Relaxed structures: P4/nmm SnO(001) on Immm K2PtS2(011)

3 cells of SnO(001) on 2 of K2PtS2(011), with [100] along [100]; the film is strained by +2.5% and −4.9% in the plane and +1.6% along its normal. The learned potential PET-MAD placed the film on the substrate, for up to three pairs of terminations. DFT then relaxed up to 6 Å on each side of the interface, with the rest of the substrate held and the rest of the film rigid, and the same atoms of each slab alone.

The interface (16 K, 30 O, 8 Pt, 16 S and 30 Sn atoms), relaxed in r2SCAN+rVV10:
100
Lattice="3.6101 0 0 0 11.6803 0 0 0 60.48" pbc="T T F"
K 3.609 1.288 7.565
K 1.804 7.128 7.565
S 1.802 3.858 7.93
S 3.607 9.698 7.93
Pt 3.605 4.74 9.175
Pt 1.8 10.58 9.175
S 1.801 5.673 10.4
S 3.606 11.513 10.4
K 1.804 2.476 10.933
K 3.609 8.316 10.933
K 0 5.433 13.052
K 1.805 11.274 13.052
S 0 2.225 13.558
S 1.805 8.065 13.558
Pt 1.805 3.152 14.782
Pt 0 8.993 14.782
S 0 4.08 16.005
S 1.805 9.92 16.005
K 0 0.871 16.511
K 1.805 6.712 16.511
K 1.805 3.857 18.676
K 0 9.697 18.676
S 1.805 0.648 19.182
S 0 6.489 19.182
Pt 0 1.576 20.405
Pt 1.805 7.416 20.405
S 1.805 2.504 21.629
S 0 8.344 21.629
K 0 5.135 22.135
K 1.805 10.975 22.135
K 0.003 2.256 24.276
K 1.808 8.083 24.283
S 1.811 4.918 24.798
S 0.003 10.732 24.786
Pt 0.006 5.834 26.05
Pt 1.808 11.662 26.018
S 0.003 0.891 27.248
S 1.812 6.697 27.314
K 1.814 3.446 27.605
K 0.005 9.293 27.615
Sn 0.044 3.206 30.931
Sn 0.043 7.113 30.936
Sn 0.046 10.942 30.955
O 0.045 1.247 31.974
O 0.044 5.14 32.009
O 1.851 3.192 32.139
O 0.045 9.035 32.112
O 1.848 7.088 32.195
O 1.851 10.98 32.188
Sn 1.85 1.242 33.241
Sn 1.849 5.154 33.258
Sn 1.85 9.022 33.32
Sn 0.045 3.194 35.779
Sn 0.045 7.087 35.779
Sn 0.045 10.981 35.779
O 0.044 1.247 36.879
O 0.044 5.14 36.879
O 0.044 9.034 36.879
O 1.85 3.193 37.011
O 1.85 7.087 37.011
O 1.85 10.98 37.011
Sn 1.85 1.246 38.111
Sn 1.85 5.14 38.111
Sn 1.85 9.033 38.111
Sn 0.045 3.194 40.624
Sn 0.045 7.087 40.624
Sn 0.045 10.981 40.624
O 0.044 1.247 41.724
O 0.044 5.14 41.724
O 0.044 9.034 41.724
O 1.85 3.193 41.856
O 1.85 7.087 41.856
O 1.85 10.98 41.856
Sn 1.85 1.246 42.956
Sn 1.85 5.14 42.956
Sn 1.85 9.033 42.956
Sn 0.045 3.194 45.469
Sn 0.045 7.087 45.469
Sn 0.045 10.981 45.469
O 0.044 1.247 46.569
O 0.044 5.14 46.569
O 0.044 9.034 46.569
O 1.85 3.193 46.701
O 1.85 7.087 46.701
O 1.85 10.98 46.701
Sn 1.85 1.246 47.801
Sn 1.85 5.14 47.801
Sn 1.85 9.033 47.801
Sn 0.04 3.197 50.467
Sn 0.04 7.09 50.467
Sn 0.04 10.984 50.467
O 0.038 1.25 51.56
O 0.038 5.143 51.56
O 0.038 9.037 51.56
O 1.844 3.197 51.707
O 1.844 7.09 51.707
O 1.844 10.983 51.707
Sn 1.844 1.249 52.809
Sn 1.844 5.142 52.809
Sn 1.844 9.036 52.809

The strained slab of P4/nmm SnO(001) alone (30 O and 30 Sn atoms), relaxed in r2SCAN+rVV10:
60
Lattice="3.6101 0 0 0 11.6803 0 0 0 35.84" pbc="T T F"
Sn 0.052 3.189 6.964
Sn 0.052 7.082 6.964
Sn 0.052 10.976 6.964
O 0.052 1.242 8.061
O 0.052 5.136 8.061
O 0.052 9.029 8.061
O 1.857 3.189 8.209
O 1.857 7.082 8.209
O 1.857 10.976 8.209
Sn 1.857 1.242 9.303
Sn 1.857 5.136 9.303
Sn 1.857 9.029 9.303
Sn 0.056 3.187 11.917
Sn 0.056 7.08 11.917
Sn 0.056 10.974 11.917
O 0.055 1.24 13.016
O 0.055 5.133 13.016
O 0.055 9.027 13.016
O 1.86 3.187 13.149
O 1.86 7.08 13.149
O 1.86 10.973 13.149
Sn 1.86 1.239 14.249
Sn 1.86 5.133 14.249
Sn 1.86 9.026 14.249
Sn 0.056 3.187 16.762
Sn 0.056 7.08 16.762
Sn 0.056 10.974 16.762
O 0.055 1.24 17.861
O 0.055 5.133 17.861
O 0.055 9.027 17.861
O 1.86 3.187 17.994
O 1.86 7.08 17.994
O 1.86 10.973 17.994
Sn 1.86 1.239 19.094
Sn 1.86 5.133 19.094
Sn 1.86 9.026 19.094
Sn 0.056 3.187 21.607
Sn 0.056 7.08 21.607
Sn 0.056 10.974 21.607
O 0.055 1.24 22.706
O 0.055 5.133 22.706
O 0.055 9.027 22.706
O 1.86 3.187 22.839
O 1.86 7.08 22.839
O 1.86 10.973 22.839
Sn 1.86 1.239 23.939
Sn 1.86 5.133 23.939
Sn 1.86 9.026 23.939
Sn 0.051 3.19 26.605
Sn 0.051 7.083 26.605
Sn 0.051 10.977 26.605
O 0.049 1.243 27.698
O 0.049 5.136 27.698
O 0.049 9.03 27.698
O 1.854 3.19 27.844
O 1.854 7.083 27.844
O 1.854 10.976 27.844
Sn 1.855 1.242 28.947
Sn 1.855 5.135 28.947
Sn 1.855 9.028 28.947
